Relaxed structures from a DFT study of Re on Ru's site at the I1 stacking fault on (0001) in Ru (P63/mmc)

They can include metastable forms and reference structures, such as a clean host or a free molecule. Learned potentials proposed many of the starting structures, and made any amorphous part.

A guest at one site (ReRu131), relaxed in r2SCAN:
132
Lattice="8.1128 -4.6839 0 0 9.3679 0 -1.3521 0.7807 23.4827" pbc="T T T"
Ru 6.767 -3.907 2.108
Ru 2.711 -1.566 2.107
Ru 5.416 -1.566 2.106
Ru 1.359 0.777 2.107
Ru 4.064 0.777 2.107
Ru 6.768 0.776 2.107
Ru 0.007 3.119 2.108
Ru 2.712 3.119 2.108
Ru 5.416 3.119 2.106
Ru 1.359 5.461 2.106
Ru 4.064 5.46 2.107
Ru 0.007 7.802 2.108
Ru 4.063 -2.346 4.245
Ru 6.766 -2.345 4.245
Ru 0.006 -0.003 4.246
Ru 2.711 -0.004 4.246
Ru 5.415 -0.004 4.245
Ru 1.358 2.338 4.246
Ru 4.062 2.338 4.245
Ru 6.766 2.338 4.246
Ru 0.006 4.681 4.246
Ru 2.711 4.681 4.246
Ru 5.414 4.68 4.246
Ru 1.358 7.023 4.245
Ru 6.765 -3.904 6.376
Ru 5.415 -1.565 6.378
Ru 1.358 0.777 6.381
Ru 4.064 0.779 6.377
Ru 6.767 0.777 6.378
Ru 0.003 3.119 6.376
Ru 2.714 3.119 6.377
Ru 5.415 3.119 6.377
Ru 1.358 5.461 6.377
Ru 4.063 5.461 6.378
Ru 0.008 7.801 6.377
Ru 2.709 7.801 6.377
Ru 4.061 -2.344 8.485
Ru 6.764 -2.344 8.485
Ru 2.71 -0.003 8.487
Ru 5.412 -0.003 8.485
Ru 1.356 2.341 8.487
Ru 4.062 2.34 8.484
Ru 6.765 2.341 8.484
Ru 0.006 4.68 8.485
Ru 2.708 4.681 8.484
Ru 5.414 4.681 8.485
Ru 1.357 7.022 8.484
Ru 0.002 9.365 8.487
Ru 6.762 -3.904 10.657
Ru 2.704 -1.561 10.656
Ru 5.409 -1.561 10.656
Re 1.352 0.781 10.656
Ru 4.056 0.781 10.656
Ru 6.761 0.781 10.656
Ru 0.001 3.122 10.657
Ru 2.704 3.122 10.656
Ru 5.409 3.123 10.656
Ru 1.352 5.465 10.656
Ru 4.056 5.464 10.656
Ru 0 7.807 10.656
Ru 5.405 -3.12 12.828
Ru 4.053 -0.779 12.828
Ru 6.756 -0.779 12.828
Ru -0.006 1.565 12.826
Ru 2.702 1.565 12.826
Ru 5.403 1.564 12.828
Ru 1.348 3.908 12.829
Ru 4.052 3.905 12.828
Ru 6.755 3.905 12.829
Ru -0.004 6.249 12.828
Ru 2.699 6.249 12.828
Ru 1.348 8.588 12.826
Ru 2.701 -1.558 14.937
Ru 5.402 -1.558 14.935
Ru 1.346 0.784 14.932
Ru 4.052 0.782 14.937
Ru 6.754 0.784 14.935
Ru -0.005 3.129 14.936
Ru 2.696 3.129 14.936
Ru 5.402 3.126 14.935
Ru 1.346 5.468 14.935
Ru 4.05 5.468 14.935
Ru 6.753 5.466 14.936
Ru -0.009 7.81 14.936
Ru 5.402 -3.119 17.068
Ru 1.346 -0.777 17.067
Ru 4.051 -0.777 17.068
Ru 6.754 -0.777 17.068
Ru -0.006 1.565 17.067
Ru 2.698 1.564 17.067
Ru 5.403 1.565 17.067
Ru 1.346 3.907 17.068
Ru 4.051 3.907 17.067
Ru 6.755 3.907 17.068
Ru -0.006 6.248 17.067
Ru 2.698 6.248 17.067
Ru 6.753 -3.899 19.206
Ru 2.698 -1.557 19.205
Ru 5.401 -1.557 19.207
Ru 1.345 0.785 19.205
Ru 4.05 0.784 19.205
Ru 6.753 0.785 19.206
Ru -0.007 3.127 19.206
Ru 2.697 3.127 19.205
Ru 5.402 3.127 19.207
Ru 1.345 5.469 19.207
Ru 4.049 5.469 19.206
Ru -0.008 7.81 19.205
Ru 5.407 -3.121 21.334
Ru 1.35 -0.779 21.333
Ru 4.054 -0.779 21.335
Ru 6.759 -0.78 21.334
Ru -0.002 1.562 21.332
Ru 2.702 1.562 21.333
Ru 5.406 1.562 21.335
Ru 1.35 3.904 21.335
Ru 4.054 3.904 21.334
Ru 6.759 3.905 21.335
Ru -0.002 6.247 21.334
Ru 2.702 6.247 21.335
Ru 2.706 -1.562 23.461
Ru 5.411 -1.563 23.461
Ru -1.35 0.78 23.462
Ru 1.354 0.78 23.464
Ru 4.058 0.779 23.461
Ru 0.002 3.121 23.462
Ru 2.706 3.121 23.461
Ru 5.411 3.122 23.462
Ru -1.35 5.463 23.461
Ru 1.354 5.463 23.462
Ru 4.059 5.463 23.461
Ru 0.002 7.806 23.461

A guest at one site (ReRu131), relaxed in r2SCAN:
132
Lattice="8.1128 -4.6839 0 0 9.3679 0 -1.3521 0.7807 23.4827" pbc="T T T"
Ru 6.769 -3.908 2.105
Ru 2.712 -1.566 2.106
Ru 5.416 -1.566 2.105
Ru 1.36 0.776 2.107
Ru 4.064 0.777 2.105
Ru 6.768 0.777 2.105
Ru 0.007 3.118 2.108
Ru 2.712 3.118 2.107
Ru 5.417 3.118 2.106
Ru 1.36 5.46 2.105
Ru 4.064 5.461 2.105
Ru 0.007 7.802 2.105
Ru 4.063 -2.346 4.245
Ru 6.765 -2.35 4.241
Ru 2.715 -0.004 4.242
Ru 5.415 -0.004 4.246
Ru 4.065 2.334 4.242
Ru 6.767 2.338 4.245
Ru 0.009 4.684 4.241
Ru 2.709 4.684 4.242
Ru 5.415 4.68 4.245
Ru 1.359 7.022 4.245
Ru 0.002 9.364 4.242
Ru 1.359 2.338 4.25
Ru 2.71 -1.564 6.379
Ru 5.416 -1.565 6.379
Ru 1.359 0.774 6.382
Ru 4.065 0.776 6.377
Ru 6.768 0.776 6.379
Ru 0.004 3.12 6.382
Ru 2.713 3.12 6.382
Ru 5.414 3.119 6.379
Ru 1.359 5.462 6.378
Ru 4.063 5.46 6.378
Ru 6.766 5.46 6.378
Ru 0.007 7.804 6.378
Ru 6.764 -2.35 8.487
Ru 4.062 -2.345 8.487
Ru 2.715 -0.001 8.487
Ru 5.413 -0.003 8.486
Re 1.357 2.339 8.487
Ru 4.063 2.333 8.487
Ru 6.766 2.339 8.487
Ru 0.009 4.685 8.487
Ru 2.705 4.685 8.488
Ru 5.413 4.681 8.486
Ru 1.357 7.023 8.486
Ru -0.001 9.367 8.488
Ru 6.76 -3.904 10.661
Ru 5.409 -1.559 10.656
Ru 1.352 0.779 10.657
Ru 4.056 0.781 10.662
Ru 6.759 0.779 10.656
Ru 0.002 3.122 10.654
Ru 2.705 3.124 10.657
Ru 5.407 3.125 10.656
Ru 1.352 5.465 10.661
Ru 4.059 5.463 10.655
Ru 0.003 7.806 10.655
Ru 2.702 7.807 10.656
Ru 5.404 -3.119 12.829
Ru 4.051 -0.778 12.828
Ru 6.754 -0.777 12.833
Ru -0.005 1.564 12.829
Ru 2.7 1.564 12.83
Ru 5.403 1.565 12.828
Ru 1.347 3.907 12.829
Ru 4.053 3.907 12.832
Ru 6.757 3.906 12.829
Ru -0.005 6.247 12.829
Ru 2.7 6.247 12.829
Ru 1.348 8.588 12.832
Ru 6.755 -3.899 14.935
Ru 2.698 -1.558 14.934
Ru 5.401 -1.557 14.934
Ru 1.345 0.785 14.936
Ru 4.049 0.785 14.935
Ru 6.753 0.785 14.934
Ru -0.007 3.127 14.935
Ru 2.697 3.127 14.936
Ru 5.403 3.127 14.934
Ru 1.345 5.468 14.935
Ru 4.05 5.469 14.934
Ru -0.007 7.81 14.934
Ru 5.402 -3.119 17.066
Ru 1.346 -0.777 17.067
Ru 4.05 -0.777 17.066
Ru 6.754 -0.777 17.068
Ru -0.007 1.565 17.066
Ru 2.698 1.565 17.066
Ru 5.402 1.565 17.066
Ru 1.345 3.908 17.066
Ru 4.05 3.907 17.067
Ru 6.754 3.907 17.066
Ru -0.007 6.249 17.066
Ru 2.698 6.249 17.066
Ru 6.753 -3.899 19.206
Ru 2.696 -1.557 19.206
Ru 5.401 -1.557 19.205
Ru 1.345 0.785 19.205
Ru 4.048 0.785 19.206
Ru 6.753 0.785 19.205
Ru -0.008 3.127 19.203
Ru 2.697 3.127 19.205
Ru 5.401 3.127 19.206
Ru 1.345 5.469 19.206
Ru 4.049 5.469 19.205
Ru -0.008 7.811 19.205
Ru 5.407 -3.121 21.333
Ru 1.35 -0.779 21.334
Ru 4.054 -0.779 21.333
Ru 6.76 -0.78 21.335
Ru -0.002 1.563 21.334
Ru 2.702 1.563 21.333
Ru 5.406 1.562 21.333
Ru 1.349 3.904 21.334
Ru 4.054 3.904 21.334
Ru 6.759 3.905 21.333
Ru -0.002 6.246 21.333
Ru 2.702 6.246 21.333
Ru 2.707 -1.563 23.46
Ru 5.41 -1.563 23.461
Ru -1.35 0.78 23.462
Ru 1.355 0.78 23.461
Ru 4.058 0.78 23.46
Ru 0.002 3.121 23.463
Ru 2.707 3.121 23.461
Ru 5.411 3.121 23.46
Ru -1.35 5.464 23.461
Ru 1.354 5.463 23.462
Ru 4.059 5.463 23.46
Ru 0.002 7.805 23.46

A guest at one site (ReRu131), relaxed in r2SCAN:
132
Lattice="8.1128 -4.6839 0 0 9.3679 0 -1.3521 0.7807 23.4827" pbc="T T T"
Ru 6.766 -3.905 2.102
Ru 5.416 -1.565 2.106
Ru 1.36 0.776 2.113
Ru 4.066 0.779 2.102
Ru 6.768 0.776 2.106
Ru 0.004 3.119 2.102
Ru 2.716 3.119 2.102
Ru 5.417 3.119 2.105
Ru 1.36 5.459 2.105
Ru 4.064 5.46 2.106
Ru 0.009 7.799 2.102
Ru 2.71 7.799 2.102
Ru 4.062 -2.345 4.247
Ru 6.765 -2.345 4.243
Ru 2.713 -0.005 4.248
Ru 5.414 -0.004 4.247
Ru 1.359 2.341 4.247
Ru 4.065 2.339 4.244
Ru 6.768 2.34 4.247
Ru 0.008 4.679 4.247
Ru 2.71 4.679 4.247
Ru 5.417 4.68 4.247
Ru 1.359 7.02 4.244
Ru 0.004 9.362 4.247
Ru 6.766 -3.9 6.379
Ru 5.416 -1.565 6.379
Re 1.359 0.777 6.386
Ru 4.065 0.783 6.379
Ru 6.767 0.777 6.381
Ru 0 3.117 6.379
Ru 2.717 3.116 6.379
Ru 5.415 3.119 6.379
Ru 1.359 5.461 6.379
Ru 4.063 5.461 6.381
Ru 0.012 7.799 6.379
Ru 2.706 7.798 6.379
Ru 4.061 -2.344 8.486
Ru 6.764 -2.344 8.49
Ru 2.713 -0.005 8.485
Ru 5.412 -0.003 8.486
Ru 1.357 2.344 8.486
Ru 4.062 2.34 8.49
Ru 6.766 2.34 8.487
Ru 0.006 4.68 8.486
Ru 2.708 4.68 8.487
Ru 5.415 4.681 8.486
Ru 1.357 7.022 8.49
Ru 0 9.363 8.486
Ru 1.351 0.781 10.644
Ru 6.758 -3.9 10.664
Ru 5.409 -1.561 10.657
Ru 4.061 0.784 10.665
Ru 6.76 0.781 10.659
Ru -0.004 3.123 10.664
Ru 2.709 3.125 10.664
Ru 5.408 3.122 10.657
Ru 1.352 5.465 10.657
Ru 4.056 5.465 10.659
Ru 0.001 7.801 10.664
Ru 2.703 7.801 10.665
Ru 5.404 -3.12 12.828
Ru 1.348 -0.775 12.829
Ru 4.052 -0.778 12.829
Ru 6.756 -0.778 12.828
Ru -0.002 1.563 12.829
Ru 2.697 1.562 12.829
Ru 5.404 1.564 12.828
Ru 1.347 3.906 12.829
Ru 4.052 3.906 12.828
Ru 6.756 3.906 12.829
Ru -0.005 6.248 12.828
Ru 2.699 6.248 12.828
Ru 6.754 -3.899 14.935
Ru 2.697 -1.557 14.935
Ru 5.401 -1.557 14.933
Ru 1.345 0.785 14.934
Ru 4.05 0.785 14.935
Ru 6.754 0.785 14.933
Ru -0.007 3.127 14.935
Ru 2.698 3.126 14.935
Ru 5.402 3.127 14.933
Ru 1.345 5.468 14.933
Ru 4.049 5.469 14.933
Ru -0.007 7.81 14.935
Ru 5.402 -3.119 17.066
Ru 1.345 -0.777 17.066
Ru 4.05 -0.777 17.066
Ru 6.754 -0.777 17.066
Ru -0.007 1.565 17.065
Ru 2.698 1.565 17.066
Ru 5.402 1.565 17.066
Ru 1.346 3.907 17.066
Ru 4.05 3.907 17.066
Ru 6.754 3.907 17.066
Ru -0.007 6.249 17.066
Ru 2.698 6.249 17.066
Ru 6.754 -3.899 19.205
Ru 2.697 -1.557 19.205
Ru 5.401 -1.557 19.204
Ru 1.344 0.785 19.204
Ru 4.049 0.785 19.205
Ru 6.753 0.785 19.204
Ru -0.007 3.126 19.205
Ru 2.697 3.127 19.205
Ru 5.401 3.127 19.204
Ru 1.344 5.469 19.204
Ru 4.049 5.469 19.204
Ru -0.008 7.811 19.205
Ru 5.407 -3.121 21.333
Ru 1.349 -0.78 21.333
Ru 4.054 -0.779 21.333
Ru 6.758 -0.78 21.333
Ru -0.002 1.562 21.334
Ru 2.702 1.563 21.333
Ru 5.406 1.562 21.333
Ru 1.35 3.904 21.333
Ru 4.054 3.905 21.332
Ru 6.759 3.904 21.333
Ru -0.002 6.247 21.332
Ru 2.702 6.247 21.333
Ru 2.707 -1.563 23.46
Ru 5.411 -1.563 23.46
Ru -1.35 0.78 23.462
Ru 1.354 0.78 23.461
Ru 4.059 0.78 23.46
Ru 0.002 3.121 23.462
Ru 2.707 3.121 23.46
Ru 5.411 3.121 23.459
Ru -1.35 5.464 23.459
Ru 1.355 5.464 23.459
Ru 4.058 5.463 23.459
Ru 0.002 7.805 23.46

A guest at one site (ReRu131), relaxed in r2SCAN:
132
Lattice="8.1128 -4.6839 0 0 9.3679 0 -1.3521 0.7807 23.4827" pbc="T T T"
Ru 6.766 -3.901 2.108
Ru 5.416 -1.566 2.108
Re 1.359 0.777 2.107
Ru 4.066 0.783 2.108
Ru 6.768 0.776 2.108
Ru 0 3.117 2.108
Ru 2.718 3.117 2.108
Ru 5.415 3.118 2.108
Ru 1.359 5.461 2.108
Ru 4.064 5.461 2.108
Ru 0.012 7.798 2.108
Ru 2.707 7.797 2.108
Ru 4.062 -2.345 4.248
Ru 2.713 -0.005 4.245
Ru 5.414 -0.004 4.248
Ru 1.358 2.341 4.245
Ru 6.767 2.34 4.249
Ru 0.007 4.68 4.248
Ru 2.709 4.68 4.249
Ru 5.416 4.68 4.248
Ru 0.004 9.363 4.245
Ru 6.765 -2.344 4.25
Ru 4.065 2.34 4.25
Ru 1.358 7.02 4.25
Ru 6.766 -3.904 6.384
Ru 5.414 -1.564 6.382
Ru 1.359 0.777 6.377
Ru 4.064 0.78 6.384
Ru 6.767 0.777 6.383
Ru 0.003 3.119 6.384
Ru 2.713 3.119 6.384
Ru 5.415 3.12 6.382
Ru 1.358 5.46 6.382
Ru 4.063 5.461 6.383
Ru 0.008 7.801 6.384
Ru 2.709 7.8 6.384
Ru 4.061 -2.345 8.489
Ru 6.765 -2.345 8.489
Ru 0.004 -0.002 8.487
Ru 2.709 -0.003 8.487
Ru 5.413 -0.003 8.489
Ru 1.356 2.339 8.487
Ru 4.061 2.339 8.488
Ru 6.765 2.339 8.489
Ru 0.004 4.681 8.489
Ru 2.709 4.681 8.489
Ru 5.413 4.681 8.489
Ru 1.357 7.024 8.488
Ru 6.761 -3.903 10.658
Ru 2.704 -1.562 10.657
Ru 5.408 -1.561 10.658
Ru 1.353 0.78 10.655
Ru 4.057 0.781 10.657
Ru 6.761 0.781 10.657
Ru 0 3.122 10.658
Ru 2.705 3.123 10.657
Ru 5.409 3.123 10.658
Ru 1.352 5.464 10.658
Ru 4.056 5.465 10.657
Ru 0 7.806 10.657
Ru 5.404 -3.12 12.827
Ru 1.348 -0.778 12.827
Ru 4.052 -0.778 12.827
Ru 6.757 -0.778 12.827
Ru -0.004 1.564 12.825
Ru 2.699 1.564 12.827
Ru 5.404 1.564 12.828
Ru 1.348 3.906 12.827
Ru 4.052 3.906 12.827
Ru 6.756 3.906 12.827
Ru -0.004 6.248 12.827
Ru 2.7 6.248 12.828
Ru 6.755 -3.899 14.934
Ru 2.698 -1.557 14.933
Ru 5.402 -1.558 14.932
Ru 1.345 0.785 14.934
Ru 4.05 0.784 14.933
Ru 6.754 0.784 14.933
Ru -0.007 3.126 14.934
Ru 2.698 3.126 14.932
Ru 5.402 3.127 14.933
Ru 1.346 5.468 14.933
Ru 4.05 5.468 14.933
Ru -0.006 7.81 14.932
Ru 5.402 -3.118 17.065
Ru 1.346 -0.778 17.065
Ru 4.05 -0.777 17.064
Ru 6.754 -0.777 17.065
Ru -0.006 1.565 17.066
Ru 2.698 1.566 17.065
Ru 5.403 1.565 17.064
Ru 1.346 3.907 17.065
Ru 4.05 3.907 17.064
Ru 6.755 3.907 17.065
Ru -0.006 6.249 17.064
Ru 2.698 6.249 17.064
Ru 6.754 -3.899 19.204
Ru 2.697 -1.558 19.203
Ru 5.401 -1.557 19.203
Ru 1.345 0.785 19.204
Ru 4.05 0.785 19.203
Ru 6.753 0.785 19.203
Ru -0.007 3.127 19.204
Ru 2.697 3.127 19.202
Ru 5.401 3.126 19.203
Ru 1.345 5.469 19.203
Ru 4.049 5.469 19.203
Ru -0.007 7.811 19.202
Ru 5.405 -3.118 21.329
Ru 4.054 -0.779 21.332
Ru 6.755 -0.78 21.329
Ru -0.002 1.563 21.337
Ru 2.704 1.566 21.329
Ru 5.406 1.562 21.331
Ru 1.354 3.904 21.33
Ru 4.055 3.905 21.331
Ru 6.761 3.901 21.33
Ru -0.002 6.245 21.331
Ru 2.702 6.247 21.331
Ru 1.348 8.585 21.329
Ru 2.706 -1.561 23.46
Ru 5.408 -1.561 23.459
Ru 1.356 0.778 23.464
Ru 4.057 0.779 23.46
Ru 0.002 3.124 23.464
Ru 2.709 3.123 23.459
Ru 5.411 3.123 23.46
Ru -1.349 5.463 23.461
Ru 1.353 5.463 23.46
Ru 4.06 5.463 23.461
Ru 6.76 5.462 23.464
Ru 0.002 7.803 23.459

A guest at one site (ReRu131), relaxed in r2SCAN:
132
Lattice="8.1128 -4.6839 0 0 9.3679 0 -1.3521 0.7807 23.4827" pbc="T T T"
Ru 6.765 -3.906 2.107
Ru 2.714 -1.567 2.111
Ru 5.416 -1.567 2.109
Ru 1.362 0.778 2.107
Ru 4.062 0.777 2.108
Ru 6.769 0.777 2.109
Ru 0.007 3.121 2.111
Ru 2.711 3.117 2.109
Ru 5.414 3.117 2.111
Ru 1.358 5.462 2.108
Ru 4.065 5.461 2.109
Ru 0.007 7.799 2.107
Ru 4.063 -2.346 4.249
Ru 0.006 -0.004 4.243
Ru 5.414 -0.003 4.25
Ru 4.062 2.338 4.25
Ru 0.006 4.681 4.25
Ru 2.71 4.681 4.25
Ru 6.769 -2.342 4.252
Ru 2.712 -0.007 4.252
Ru 1.356 2.342 4.252
Ru 6.763 2.339 4.252
Ru 5.413 4.677 4.252
Ru 1.362 7.022 4.252
Ru 6.767 -3.907 6.381
Ru 2.71 -1.565 6.382
Ru 5.414 -1.565 6.382
Ru 1.358 0.777 6.38
Ru 4.063 0.777 6.382
Ru 6.767 0.777 6.382
Ru 0.006 3.118 6.382
Ru 2.711 3.119 6.382
Ru 5.415 3.119 6.382
Ru 1.359 5.46 6.382
Ru 4.062 5.461 6.382
Ru 0.006 7.803 6.38
Ru 4.061 -2.345 8.488
Ru 6.765 -2.344 8.487
Ru 0.004 -0.002 8.486
Ru 2.709 -0.003 8.487
Ru 5.413 -0.003 8.487
Ru 1.356 2.34 8.487
Ru 4.061 2.339 8.488
Ru 6.765 2.34 8.487
Ru 0.005 4.681 8.488
Ru 2.709 4.681 8.487
Ru 5.413 4.681 8.487
Ru 1.357 7.023 8.487
Ru 6.762 -3.904 10.654
Ru 2.704 -1.561 10.658
Ru 5.408 -1.561 10.657
Ru 1.352 0.78 10.656
Ru 4.057 0.781 10.657
Ru 6.76 0.78 10.657
Ru 0 3.123 10.657
Ru 2.705 3.123 10.657
Ru 5.408 3.123 10.657
Ru 1.352 5.464 10.657
Ru 4.056 5.464 10.657
Ru 0 7.807 10.656
Ru 5.405 -3.12 12.827
Ru 1.347 -0.778 12.826
Ru 4.052 -0.778 12.826
Ru 6.756 -0.778 12.826
Ru -0.005 1.564 12.826
Ru 2.7 1.564 12.826
Ru 5.404 1.564 12.826
Ru 1.348 3.905 12.826
Ru 4.052 3.906 12.826
Ru 6.756 3.906 12.826
Ru -0.004 6.248 12.826
Ru 2.7 6.248 12.826
Ru 6.755 -3.9 14.933
Ru 2.698 -1.558 14.932
Ru 5.402 -1.558 14.933
Ru 1.346 0.784 14.933
Ru 4.05 0.784 14.932
Ru 6.754 0.784 14.931
Ru -0.007 3.126 14.933
Ru 2.698 3.126 14.931
Ru 5.402 3.127 14.933
Ru 1.346 5.468 14.932
Ru 4.05 5.468 14.933
Ru -0.006 7.81 14.933
Ru 5.402 -3.119 17.066
Ru 1.346 -0.777 17.063
Ru 4.05 -0.777 17.063
Ru 6.755 -0.777 17.063
Ru -0.006 1.564 17.065
Ru 2.699 1.565 17.063
Ru 5.402 1.564 17.063
Ru 1.346 3.907 17.063
Ru 4.051 3.907 17.063
Ru 6.755 3.907 17.065
Ru -0.006 6.248 17.063
Ru 2.698 6.249 17.063
Ru 6.753 -3.899 19.209
Ru 2.698 -1.558 19.203
Ru 5.403 -1.554 19.2
Ru 1.347 0.782 19.2
Ru 4.049 0.785 19.202
Ru 6.754 0.785 19.203
Ru -0.009 3.13 19.2
Ru 2.697 3.126 19.203
Ru 5.398 3.126 19.2
Ru 1.345 5.469 19.202
Ru 4.047 5.466 19.2
Ru -0.003 7.81 19.2
Ru 5.404 -3.12 21.336
Ru 1.352 -0.781 21.331
Ru 4.055 -0.781 21.333
Ru 6.759 -0.777 21.331
Ru 0 1.564 21.335
Ru 2.701 1.563 21.333
Ru 5.408 1.563 21.333
Ru 1.35 3.903 21.333
Ru 4.052 3.903 21.331
Ru 6.759 3.902 21.335
Ru -0.003 6.247 21.333
Ru 2.704 6.247 21.333
Ru 2.706 -1.562 23.461
Ru 5.415 -1.558 23.462
Re -1.35 0.78 23.463
Ru 1.356 0.773 23.462
Ru 4.058 0.779 23.462
Ru -0.003 3.126 23.462
Ru 2.707 3.122 23.461
Ru 5.404 3.124 23.462
Ru -1.35 5.463 23.461
Ru 1.354 5.463 23.462
Ru 4.057 5.457 23.462
Ru 0.009 7.808 23.462
